Relaxed surfaces of ScZr2N3 (P-3m1)

Miller indices refer to the conventional cell with roughly a = 3.2 Å, c = 7.9 Å. A slab's termination, or an adsorbate's site, needn't be the most stable one. Unless it was free, the lattice is the bulk crystal's, which may come from another functional.

A (10-12) slab (15 N, 5 Sc and 10 Zr atoms), relaxed in r2SCAN:
30
Lattice="3.2204 0 0 0 9.6718 0 0 0 24.1304" pbc="T T F"
N 0 3.259 7.436
N 0 6.444 7.542
N 0 9.669 7.508
Zr 1.61 1.629 7.611
Zr 1.61 4.856 7.617
Sc 1.61 8.058 7.599
Zr 0 0.015 9.797
N 1.61 1.615 9.762
Zr 0 3.219 9.797
N 1.61 4.87 9.759
Sc 0 6.47 9.823
N 1.61 8.055 9.773
Zr 1.61 1.638 12.026
N 0 6.435 12.039
N 0 0.011 12.065
N 0 3.258 12.091
Sc 1.61 4.847 12.065
Zr 1.61 8.055 12.105
Zr 0 0.007 14.333
Sc 0 3.223 14.307
Zr 0 6.474 14.333
N 1.61 1.638 14.357
N 1.61 4.823 14.371
N 1.61 8.078 14.368
Sc 1.61 1.635 16.531
Zr 1.61 4.837 16.514
Zr 1.61 8.064 16.52
N 0 0.024 16.623
N 0 3.249 16.588
N 0 6.434 16.695

A (10-13) slab (36 N, 12 Sc and 24 Zr atoms), relaxed in r2SCAN:
72
Lattice="6.4408 0 0 1.6102 11.508 0 0 0 26.4892" pbc="T T F"
Sc 6.43 0.395 7.541
N 1.485 1.736 7.869
N 4.949 1.748 7.861
Zr 3.22 3.136 8.222
Zr 6.44 3.306 8.293
N 1.634 4.812 8.41
N 4.806 4.813 8.413
Zr 3.217 6.306 8.901
Zr 6.446 6.346 8.919
N 4.833 7.887 9.146
N 1.605 7.862 9.16
Sc 3.239 9.399 9.487
Sc 6.417 9.409 9.479
N 1.609 11.041 9.556
N 4.827 10.987 9.799
Zr 1.652 1.072 9.989
Zr 4.792 1.064 10.012
N 3.223 2.7 10.319
N 6.445 2.71 10.354
Zr 1.614 4.299 10.714
Zr 4.826 4.299 10.714
N 3.221 5.904 11.015
N 6.438 5.908 11.025
Sc 1.612 7.462 11.383
Sc 4.829 7.454 11.389
N 3.217 9.019 11.638
N 6.444 9.025 11.64
Zr 1.611 10.632 11.936
Zr 4.828 10.606 12.008
N 1.605 0.673 12.28
N 4.833 0.687 12.262
Zr 3.215 2.255 12.545
Zr 6.445 2.278 12.577
N 1.611 3.847 12.945
N 4.831 3.849 12.942
Sc 3.221 5.419 13.24
Sc 6.441 5.431 13.249
N 1.61 7.003 13.544
N 4.83 7.001 13.547
Zr 3.216 8.572 13.912
Zr 6.446 8.595 13.944
N 1.615 10.177 14.209
N 4.828 10.163 14.227
Zr 4.833 0.244 14.481
Zr 1.61 0.218 14.553
N 3.217 1.825 14.85
N 6.445 1.831 14.851
Sc 1.609 3.388 15.106
Sc 4.832 3.396 15.1
N 3.223 4.942 15.464
N 6.44 4.946 15.474
Zr 1.606 6.551 15.775
Zr 4.835 6.551 15.775
N 3.216 8.14 16.135
N 6.439 8.15 16.17
Zr 1.568 9.778 16.501
Zr 4.869 9.786 16.477
N 6.444 11.371 16.69
N 3.221 11.317 16.933
Sc 3.244 1.441 17.01
Sc 6.422 1.451 17.002
N 1.615 2.988 17.329
N 4.828 2.963 17.343
Zr 3.215 4.504 17.57
Zr 6.444 4.544 17.589
N 1.587 6.038 18.079
N 4.855 6.037 18.076
Zr 3.221 7.544 18.196
Zr 6.442 7.714 18.267
N 1.736 9.114 18.621
N 4.712 9.102 18.628
Sc 3.231 10.455 18.948

A (10-12) slab (12 N, 4 Sc and 8 Zr atoms), relaxed in RPBE:
24
Lattice="3.2462 0 0 0 9.7512 0 0 0 21.9026" pbc="T T F"
N 0 3.267 7.444
N 0 0.016 7.522
N 0 6.487 7.518
Zr 1.623 1.638 7.618
Zr 1.623 4.894 7.632
Sc 1.623 8.113 7.607
N 1.623 1.624 9.725
N 1.623 8.112 9.735
Zr 0 3.258 9.831
N 1.623 4.908 9.76
Sc 0 6.532 9.855
Zr 0 9.729 9.863
Zr 1.623 1.668 12.04
Sc 1.623 4.865 12.047
N 0 6.49 12.143
Zr 1.623 8.139 12.072
N 0 0.022 12.177
N 0 3.285 12.168
Zr 0 0.008 14.284
Sc 0 3.284 14.296
Zr 0 6.503 14.27
N 1.623 1.63 14.38
N 1.623 4.91 14.384
N 1.623 8.131 14.459

A (10-12) slab with H added as an adsorbate (1 H, 24 N, 8 Sc and 16 Zr atoms), relaxed in RPBE with the first 24 atoms held:
49
Lattice="6.4925 0 0 0 9.7512 0 0 0 21.9026" pbc="T T F"
N 0 3.267 6.194
N 3.246 3.267 6.194
N 0 0.016 6.272
N 3.246 0.016 6.272
N 0 6.487 6.268
N 3.246 6.487 6.268
Zr 1.623 1.638 6.368
Zr 4.869 1.638 6.368
Zr 1.623 4.894 6.382
Zr 4.869 4.894 6.382
Sc 1.623 8.113 6.357
Sc 4.869 8.113 6.357
N 1.623 1.624 8.475
N 4.869 1.624 8.475
N 1.623 4.908 8.51
N 4.869 4.908 8.51
N 1.623 8.112 8.485
N 4.869 8.112 8.485
Zr 0 3.258 8.581
Zr 3.246 3.258 8.581
Sc 0 6.532 8.605
Sc 3.246 6.532 8.605
Zr 0 9.729 8.613
Zr 3.246 9.729 8.613
Zr 1.605 1.642 10.809
Zr 4.887 1.642 10.809
Sc 1.622 4.864 10.798
Sc 4.871 4.864 10.798
Zr 1.605 8.161 10.822
Zr 4.887 8.161 10.822
N 0 0.014 10.939
N 0 3.277 10.926
N 3.246 3.271 10.918
N 0 6.5 10.909
N 3.246 6.504 10.91
N 3.246 0.018 10.96
Sc 3.246 3.274 13.046
Zr 0 6.506 13.033
Zr 3.246 6.491 13.019
Zr 3.246 0.014 13.065
N 1.63 1.636 13.108
N 4.862 1.636 13.108
Sc 0 3.285 13.062
N 1.623 4.916 13.129
N 4.869 4.916 13.129
N 1.632 8.119 13.158
N 4.861 8.119 13.158
Zr 0 0.033 13.282
H 0 9.738 15.236

A (10-12) slab with H added as an adsorbate (1 H, 24 N, 8 Sc and 16 Zr atoms), relaxed in RPBE with the first 24 atoms held:
49
Lattice="6.4925 0 0 0 9.7512 0 0 0 21.9026" pbc="T T F"
N 0 3.267 6.194
N 3.246 3.267 6.194
N 0 0.016 6.272
N 3.246 0.016 6.272
N 0 6.487 6.268
N 3.246 6.487 6.268
Zr 1.623 1.638 6.368
Zr 4.869 1.638 6.368
Zr 1.623 4.894 6.382
Zr 4.869 4.894 6.382
Sc 1.623 8.113 6.357
Sc 4.869 8.113 6.357
N 1.623 1.624 8.475
N 4.869 1.624 8.475
N 1.623 4.908 8.51
N 4.869 4.908 8.51
N 1.623 8.112 8.485
N 4.869 8.112 8.485
Zr 0 3.258 8.581
Zr 3.246 3.258 8.581
Sc 0 6.532 8.605
Sc 3.246 6.532 8.605
Zr 0 9.729 8.613
Zr 3.246 9.729 8.613
Zr 1.623 1.633 10.815
Zr 4.869 1.662 10.81
Sc 1.623 4.861 10.79
Sc 4.869 4.864 10.787
Zr 1.623 8.168 10.826
Zr 4.869 8.15 10.82
N 0.005 3.276 10.91
N 3.241 3.276 10.91
N 0 6.499 10.9
N 3.247 6.499 10.9
N 0.002 0.016 11.01
N 3.245 0.016 11.01
N 4.869 1.73 13.011
Sc 3.25 3.281 13.039
Sc 6.489 3.281 13.039
Zr 0.001 6.489 13.014
Zr 3.245 6.489 13.014
N 4.869 8.03 13.049
N 1.623 4.914 13.119
N 4.869 4.916 13.123
Zr 3.301 0.025 13.19
Zr 6.438 0.025 13.19
N 1.623 1.627 13.165
N 1.623 8.128 13.222
H 4.869 0.005 14.768
